Relaxed surfaces of Nb3AlC2 (P63/mmc)

Miller indices refer to the conventional cell with roughly a = 3.1 Å, c = 19.0 Å. A slab's termination, or an adsorbate's site, needn't be the most stable one. Unless it was free, the lattice is the bulk crystal's, which may come from another functional.

A (10-10) slab (8 Al, 16 C and 24 Nb atoms), relaxed in LDA:
48
Lattice="3.0797 0 0 0 18.9543 0 0 0 28.1156" pbc="T T F"
Al 0 4.739 7.579
Nb 1.54 2.58 8.483
Nb 1.54 6.897 8.483
C 0 1.299 9.098
C 0 8.178 9.098
Nb 1.54 0.106 10.142
Nb 1.54 9.371 10.142
Al 1.54 4.739 10.18
C 0 10.803 10.861
C 0 17.629 10.861
Nb 0 2.539 10.994
Nb 0 6.938 10.994
Nb 1.54 11.897 11.797
Nb 1.54 16.534 11.797
C 1.54 1.308 11.852
C 1.54 8.169 11.852
Al 0 14.216 12.635
Nb 0 0.031 12.761
Al 0 4.739 12.782
Nb 0 9.446 12.761
Nb 1.54 2.525 13.632
Nb 1.54 6.952 13.632
C 1.54 10.791 13.573
C 1.54 17.64 13.573
C 0 1.314 14.542
C 0 8.163 14.542
Nb 0 12.002 14.484
Nb 0 16.429 14.484
Al 1.54 14.216 15.334
Nb 1.54 9.509 15.355
Nb 1.54 18.923 15.355
Al 1.54 4.739 15.481
Nb 0 2.42 16.319
Nb 0 7.057 16.319
C 0 10.786 16.264
C 0 17.646 16.264
Nb 1.54 12.016 17.121
Nb 1.54 16.415 17.121
C 1.54 1.326 17.255
C 1.54 8.152 17.255
Al 0 14.216 17.935
Nb 0 9.583 17.974
Nb 0 18.848 17.974
C 1.54 10.776 19.018
C 1.54 17.655 19.018
Nb 0 12.057 19.632
Nb 0 16.374 19.632
Al 1.54 14.216 20.537

A (0001) slab (2 Al, 4 C and 6 Nb atoms), relaxed in LDA with the first 5 atoms held:
12
Lattice="3.0797 0 0 -1.5399 2.6671 0 0 0 31.5234" pbc="T T F"
Nb 0 0 12.129
C 1.54 0.889 13.438
Nb 0 1.778 14.656
Al 0 0 16.867
Nb 0 1.778 19.078
Al 0 0 7.407
Nb 1.54 0.889 9.59
C 0 1.778 10.817
C 1.54 0.889 20.29
Nb 0 0 21.603
C 0 1.778 22.936
Nb 1.54 0.889 24.074

A (10-11) slab (8 Al, 16 C and 24 Nb atoms), relaxed in LDA with the first 22 atoms held:
48
Lattice="3.0797 0 0 1.5399 19.141 0 0 0 28.1176" pbc="T T F"
C 3.08 10.186 11.754
Nb 1.54 18.398 12.012
C 1.54 7.469 12.27
Al 3.08 3.949 12.672
C 3.08 16.977 12.71
Nb 1.54 11.268 12.804
Nb 1.54 1.636 13.244
Nb 3.08 8.641 13.332
Nb 1.54 15.647 13.42
Nb 1.54 6.014 13.861
C 3.08 0.306 13.955
Al 3.08 13.334 13.993
C 1.54 9.814 14.395
Nb 3.08 18.026 14.653
C 3.08 7.097 14.911
Al 1.54 3.577 15.313
Nb 3.08 10.897 15.445
C 1.54 16.606 15.351
Nb 3.08 1.264 15.886
Nb 1.54 8.27 15.974
Nb 3.08 15.275 16.062
Nb 3.08 5.643 16.502
Al 3.08 4.672 7.6
Nb 1.54 2.379 8.15
C 3.079 1.022 8.577
Nb 1.54 6.721 8.767
Nb 3.079 18.836 9.447
C 3.08 7.904 9.561
C 1.539 17.31 9.969
Al 1.54 4.306 10.124
Nb 3.079 2 10.626
Nb 1.54 8.936 10.779
Nb 3.079 16.122 10.772
Nb 3.08 6.382 11.238
C 1.54 0.66 11.302
Al 1.537 13.755 11.393
Al 1.54 12.949 16.635
C 1.54 0.023 16.664
C 3.08 9.421 17.034
Nb 1.54 17.627 17.192
C 1.54 6.625 17.589
Nb 1.54 10.512 18.077
C 3.079 16.308 18.08
Nb 3.08 7.938 18.517
Nb 1.54 14.965 18.55
Al 3.08 12.672 19.169
C 1.54 8.974 19.731
Nb 3.08 10.106 20.492

A (20-21) slab (16 Al, 32 C and 48 Nb atoms), relaxed in LDA with the first 52 atoms held:
96
Lattice="3.0797 0 0 1.5399 38.0023 0 0 0 29.0361" pbc="T T F"
Nb 1.54 28.174 11.713
C 3.08 17.352 11.843
Al 1.54 32.901 12.046
C 1.54 7.836 12.065
Nb 3.08 21.179 12.112
Nb 1.54 11.663 12.334
Nb 3.08 25.59 12.423
Nb 1.54 37.628 12.379
Nb 1.54 16.074 12.645
Al 3.08 4.353 12.711
C 3.08 29.418 12.692
C 1.54 19.902 12.914
Nb 3.08 9.079 13.044
C 3.08 36.259 13.173
Nb 1.54 2.085 13.443
Al 3.08 13.806 13.376
C 1.54 26.743 13.395
Nb 3.08 18.533 13.709
Nb 1.54 30.571 13.664
Nb 1.54 6.496 13.753
C 1.54 10.323 14.022
Al 3.08 23.26 14.041
Nb 1.54 34.982 13.975
C 3.08 0.807 14.244
Nb 3.08 27.987 14.374
C 1.54 17.165 14.504
C 3.08 7.649 14.725
Al 3.08 32.714 14.706
Nb 1.54 20.992 14.773
Nb 3.08 11.476 14.995
Nb 3.08 37.441 15.039
Nb 1.54 25.403 15.083
Nb 3.08 15.887 15.305
Al 1.54 4.165 15.372
C 1.54 29.231 15.353
C 3.08 19.714 15.574
Nb 1.54 8.892 15.704
C 1.54 36.072 15.834
Al 1.54 13.619 16.037
Nb 3.08 1.898 16.103
C 3.08 26.556 16.056
Nb 3.08 30.384 16.325
Nb 3.08 6.308 16.414
Nb 1.54 18.346 16.369
Nb 3.08 34.794 16.635
C 3.08 10.136 16.683
Al 1.54 23.073 16.702
C 1.54 0.62 16.905
Nb 1.54 27.8 17.034
C 3.08 16.978 17.164
C 1.54 7.461 17.386
Al 1.54 32.527 17.367
Al 3.08 4.732 7.612
Nb 1.54 2.474 8.313
Nb 1.54 6.865 8.627
C 3.08 1.148 8.831
Al 3.08 23.627 8.927
C 3.08 8.105 9.339
Nb 1.54 21.368 9.626
Nb 3.08 37.886 9.791
Nb 1.54 25.771 9.93
Al 1.54 4.54 10.146
C 3.08 20.044 10.159
C 1.54 36.397 10.418
Nb 1.54 9.219 10.476
C 3.08 27.023 10.616
Nb 3.08 2.269 10.804
Nb 3.08 6.694 11.112
Nb 1.54 18.791 11.144
C 3.08 10.613 11.313
Nb 3.08 35.265 11.302
Al 1.54 23.449 11.455
C 1.54 0.978 11.573
Nb 3.08 20.715 17.442
Nb 1.54 11.291 17.634
Nb 1.54 37.189 17.599
Nb 3.08 25.297 17.756
Nb 1.54 15.699 17.943
C 3.08 29.033 18.014
Nb 3.08 8.79 18.278
C 1.54 19.569 18.321
Al 3.08 13.438 18.607
C 3.08 35.947 18.587
C 1.54 26.316 18.784
Nb 3.08 18.082 18.948
Nb 1.54 30.203 18.976
Nb 1.54 34.647 19.149
C 1.54 9.899 19.421
Nb 3.08 27.686 19.611
C 1.54 16.821 19.914
Al 3.08 32.421 19.929
Nb 3.08 11.136 20.131
Nb 3.079 15.498 20.439
C 1.54 28.803 20.747
Al 1.54 13.254 21.161
Nb 3.08 29.984 21.424
